Relaxed structures: Pm-3m KMgH3(110) on I-42d CuInSe2(110)

2 cells of KMgH3(110) on 1 of CuInSe2(110), with [1-11] along [1-11]; the film is strained by +3.3% and +3.0% in the plane and −0.6% along its normal. The learned potential PET-MAD placed the film on the substrate, for up to three pairs of terminations. DFT then relaxed up to 6 Å on each side of the interface, with the rest of the substrate held and the rest of the film rigid, and the same atoms of each slab alone.

The interface (11 Cu, 42 H, 11 In, 14 K, 14 Mg and 22 Se atoms), relaxed in r2SCAN+rVV10:
114
Lattice="7.1032 0 0 -2.3901 6.689 0 0 0 56" pbc="T T F"
Se 2.552 0.927 7.306
Se 4.715 4.078 7.473
Cu 2.667 3.074 8.194
In -1.908 6.515 8.177
Cu 3.309 0.126 9.415
Se 1.193 4.343 9.518
In 5.916 3.265 9.619
Se 5.732 0.689 9.75
Se 2.285 0.762 11.518
In 2.359 3.377 11.642
Cu 4.705 6.684 11.625
Se 4.801 4.273 11.776
Se 5.988 0.937 13.567
In 3.552 0 13.69
Cu -1.195 3.345 13.69
Se 1.099 4.08 13.814
Se 4.65 4.08 15.612
In 0 0 15.736
Cu 2.357 3.345 15.736
Se 2.436 0.937 15.859
Se 1.241 4.282 17.658
Cu 3.552 0 17.782
In -1.195 3.345 17.782
Se 5.845 0.735 17.905
Se 2.294 0.735 19.704
Cu 0 0 19.827
In 2.357 3.345 19.827
Se 4.793 4.282 19.951
Se 5.988 0.937 21.749
In 3.552 0 21.873
Cu -1.195 3.345 21.873
Se 1.099 4.08 21.996
Se 4.631 4.098 23.762
In 7.088 0.021 23.945
Cu 2.353 3.327 23.905
Se 2.434 0.93 24.047
Se 1.208 4.325 25.779
In 5.889 3.355 25.913
Cu 3.508 0.052 26.025
Se 5.826 0.755 26.121
In 2.373 3.201 27.776
Se 2.333 0.662 28.012
Se 4.736 4.314 28.036
Cu -0.024 0.117 28.123
H 6.311 0.666 29.419
H 1.665 3.881 29.397
K 1.671 6.513 30.526
K -0.767 3.163 30.557
Mg -2.031 6.669 30.782
H 1.518 1.658 30.991
Mg 2.676 3.263 30.965
H 3.841 4.867 30.953
H -0.767 5.714 31.92
H 3.987 2.329 32.004
H 6.293 0.725 32.18
H 1.509 4.107 32.197
Mg 5.086 1.573 33.492
H -0.863 3.273 33.497
Mg 0.327 4.938 33.486
H 1.495 6.605 33.51
K 1.512 1.576 33.573
K 3.89 4.949 33.555
H 6.25 0.762 34.926
H 3.871 2.435 34.873
H 1.498 4.105 34.924
H -0.883 5.786 34.86
H 1.515 1.594 36.306
K -0.859 3.266 36.306
Mg 2.693 3.266 36.306
H 3.871 4.938 36.306
Mg -2.054 6.611 36.306
K 1.498 6.611 36.306
H 6.253 0.758 37.703
H 3.88 2.43 37.703
H 1.506 4.102 37.703
H -0.867 5.774 37.703
K 1.515 1.594 39.1
Mg 5.066 1.594 39.1
H -0.859 3.266 39.1
Mg 0.32 4.938 39.1
K 3.871 4.938 39.1
H 1.498 6.611 39.1
H 6.253 0.758 40.496
H 3.88 2.43 40.496
H 1.506 4.102 40.496
H -0.867 5.774 40.496
H 1.515 1.594 41.893
K -0.859 3.266 41.893
Mg 2.693 3.266 41.893
H 3.871 4.938 41.893
Mg -2.054 6.611 41.893
K 1.498 6.611 41.893
H 6.253 0.758 43.29
H 3.88 2.43 43.29
H 1.506 4.102 43.29
H -0.867 5.774 43.29
K 1.538 1.57 44.65
K 3.895 4.914 44.65
Mg 5.077 1.583 44.708
H -0.864 3.267 44.688
Mg 0.33 4.927 44.708
H 1.493 6.612 44.688
H 6.305 0.718 45.94
H 1.559 4.062 45.94
H 3.965 2.365 46.215
H -0.781 5.709 46.215
H 1.644 1.494 47.339
Mg 2.602 3.32 47.342
H 4.001 4.839 47.339
Mg -2.145 6.664 47.342
K -0.763 3.189 47.706
K 1.594 6.534 47.706
H 6.37 0.665 48.708
H 1.624 4.01 48.708

The strained slab of Pm-3m KMgH3(110) alone (42 H, 14 K and 14 Mg atoms), relaxed in r2SCAN+rVV10:
70
Lattice="7.1032 0 0 -2.3901 6.689 0 0 0 33.6" pbc="T T F"
H 6.34 0.694 7.217
H 1.595 4.037 7.216
K -0.752 3.189 8.187
K 1.605 6.531 8.193
H 1.638 1.505 8.532
H 3.994 4.851 8.532
Mg 2.599 3.33 8.559
Mg -2.148 6.676 8.559
H 3.975 2.361 9.644
H -0.772 5.706 9.645
H 6.312 0.717 9.973
H 1.565 4.061 9.972
K 1.537 1.577 11.247
Mg 5.077 1.587 11.188
H -0.86 3.268 11.192
Mg 0.33 4.931 11.188
K 3.895 4.924 11.247
H 1.496 6.612 11.192
H 6.238 0.769 12.637
H 3.864 2.442 12.561
H 1.491 4.114 12.637
H -0.883 5.787 12.562
H 1.51 1.599 13.997
K -0.864 3.271 13.997
Mg 2.688 3.271 13.997
H 3.866 4.943 13.997
Mg -2.059 6.616 13.997
K 1.493 6.616 13.997
H 6.248 0.763 15.394
H 3.874 2.435 15.394
H 1.501 4.107 15.394
H -0.872 5.779 15.394
K 1.51 1.599 16.791
Mg 5.061 1.599 16.791
H -0.864 3.271 16.791
Mg 0.314 4.943 16.791
K 3.866 4.943 16.791
H 1.493 6.616 16.791
H 6.248 0.763 18.187
H 3.874 2.435 18.187
H 1.501 4.107 18.187
H -0.872 5.779 18.187
H 1.51 1.599 19.584
K -0.864 3.271 19.584
Mg 2.688 3.271 19.584
H 3.866 4.943 19.584
Mg -2.059 6.616 19.584
K 1.493 6.616 19.584
H 6.248 0.763 20.981
H 3.874 2.435 20.981
H 1.501 4.107 20.981
H -0.872 5.779 20.981
K 1.533 1.575 22.341
K 3.89 4.919 22.341
Mg 5.072 1.588 22.399
H -0.869 3.272 22.379
Mg 0.325 4.932 22.399
H 1.488 6.617 22.379
H 6.3 0.723 23.631
H 1.554 4.067 23.631
H 3.96 2.37 23.906
H -0.787 5.714 23.906
H 1.639 1.499 25.03
Mg 2.597 3.325 25.033
H 3.996 4.844 25.03
Mg -2.15 6.669 25.033
K -0.768 3.194 25.397
K 1.589 6.539 25.397
H 6.365 0.67 26.399
H 1.619 4.015 26.399
